Relaxed surfaces of Ti8ON4 (P-4m2)

Miller indices refer to the conventional cell with roughly a = 4.2 Å, c = 8.6 Å. A slab's termination, or an adsorbate's site, needn't be the most stable one. Unless it was free, the lattice is the bulk crystal's, which may come from another functional.

A (100) slab with N2Ti4O beyond the crystal's formula (N10O3Ti20), relaxed in r2SCAN:
33
Lattice="4.1895 0 0 0 8.5216 0 0 0 23.079" pbc="T T F"
N 2.095 2.163 7.207
N 0 4.321 7.223
O 0 8.512 7.236
Ti 0 2.162 7.406
Ti 2.095 0.182 7.498
Ti 2.095 4.137 7.451
Ti 0 6.382 7.465
Ti 2.095 2.147 9.421
Ti 2.095 6.313 9.42
Ti 0 8.449 9.435
N 2.095 4.229 9.46
Ti 0 4.359 9.453
N 0 6.393 9.476
Ti 2.095 0.101 11.54
Ti 0 2.081 11.54
N 2.095 2.1 11.54
Ti 2.095 4.078 11.54
N 0 4.232 11.54
Ti 0 6.37 11.54
O 0 8.491 11.54
N 2.095 4.229 13.619
Ti 0 4.359 13.626
N 0 6.393 13.603
Ti 0 8.449 13.644
Ti 2.095 2.147 13.658
Ti 2.095 6.313 13.659
Ti 2.095 0.182 15.581
Ti 2.095 4.137 15.628
Ti 0 6.382 15.614
Ti 0 2.162 15.673
O 0 8.512 15.843
N 2.095 2.163 15.872
N 0 4.321 15.856

A (100) slab with N2Ti8O2 beyond the crystal's formula (N18O6Ti40), relaxed in r2SCAN:
64
Lattice="8.379 0 0 0 8.5216 0 0 0 23.079" pbc="T T F"
N 2.115 2.165 7.21
N 6.264 2.165 7.21
N 0 4.302 7.222
O 0 8.519 7.219
O 4.19 8.509 7.208
Ti 4.19 2.005 7.435
Ti 0 2.145 7.415
Ti 2.067 0.173 7.494
Ti 6.312 0.173 7.494
Ti 2.011 4.144 7.452
Ti 6.369 4.144 7.452
Ti 0 6.422 7.478
Ti 4.19 6.492 7.465
Ti 2.109 2.159 9.421
Ti 6.27 2.159 9.421
Ti 2.109 6.307 9.394
Ti 6.27 6.307 9.394
Ti 0 8.446 9.437
Ti 4.19 8.457 9.44
N 2.101 4.233 9.458
N 6.278 4.233 9.458
Ti 0 4.361 9.462
Ti 4.19 4.374 9.478
N 0 6.393 9.487
N 4.19 6.401 9.476
Ti 2.095 0.103 11.54
Ti 6.284 0.103 11.54
Ti 0 2.078 11.54
N 2.088 2.11 11.54
Ti 4.19 2.073 11.54
N 6.291 2.11 11.54
Ti 2.101 4.089 11.54
Ti 6.278 4.089 11.54
N 0 4.239 11.54
N 4.19 4.242 11.54
Ti 0 6.374 11.54
Ti 4.19 6.389 11.54
O 0 8.496 11.54
O 4.19 8.493 11.54
N 2.101 4.233 13.621
N 6.278 4.233 13.621
Ti 0 4.361 13.617
Ti 4.19 4.374 13.601
N 0 6.393 13.592
N 4.19 6.401 13.603
Ti 0 8.446 13.642
Ti 4.19 8.457 13.639
Ti 2.109 2.159 13.658
Ti 6.27 2.159 13.658
Ti 2.109 6.307 13.685
Ti 6.27 6.307 13.685
Ti 2.067 0.173 15.585
Ti 6.312 0.173 15.585
Ti 4.19 2.005 15.644
Ti 2.011 4.144 15.627
Ti 6.369 4.144 15.627
Ti 0 6.422 15.601
Ti 4.19 6.492 15.614
Ti 0 2.145 15.664
N 2.115 2.165 15.869
N 6.264 2.165 15.869
N 0 4.302 15.857
O 0 8.519 15.86
O 4.19 8.509 15.871

A (100) slab with Ti4O beyond the crystal's formula (N12O4Ti28), relaxed in r2SCAN:
44
Lattice="4.1895 0 0 0 8.5216 0 0 0 27.2686" pbc="T T F"
N 2.095 2.171 7.197
O 0 8.515 7.193
Ti 0 2.02 7.45
Ti 2.095 0.177 7.472
Ti 2.095 4.172 7.46
Ti 0 6.483 7.474
Ti 2.095 2.172 9.416
Ti 2.095 6.308 9.363
Ti 0 8.464 9.433
N 2.095 4.238 9.454
Ti 0 4.386 9.481
N 0 6.412 9.488
N 2.095 2.119 11.528
Ti 2.095 4.104 11.522
N 0 4.252 11.535
Ti 0 6.389 11.536
O 0 8.502 11.529
Ti 2.095 0.105 11.557
Ti 0 2.093 11.561
Ti 2.095 2.174 13.634
N 2.095 4.249 13.634
Ti 0 4.376 13.634
Ti 2.095 6.31 13.634
N 0 6.377 13.634
Ti 0 8.401 13.634
Ti 2.095 0.105 15.712
Ti 0 2.093 15.707
N 2.095 2.119 15.741
Ti 2.095 4.104 15.746
N 0 4.252 15.733
Ti 0 6.389 15.733
O 0 8.502 15.74
N 2.095 4.238 17.814
Ti 0 4.386 17.788
N 0 6.412 17.781
Ti 0 8.464 17.835
Ti 2.095 2.172 17.853
Ti 2.095 6.308 17.906
Ti 2.095 0.177 19.797
Ti 0 2.02 19.819
Ti 2.095 4.172 19.809
Ti 0 6.483 19.795
N 2.095 2.171 20.072
O 0 8.515 20.075
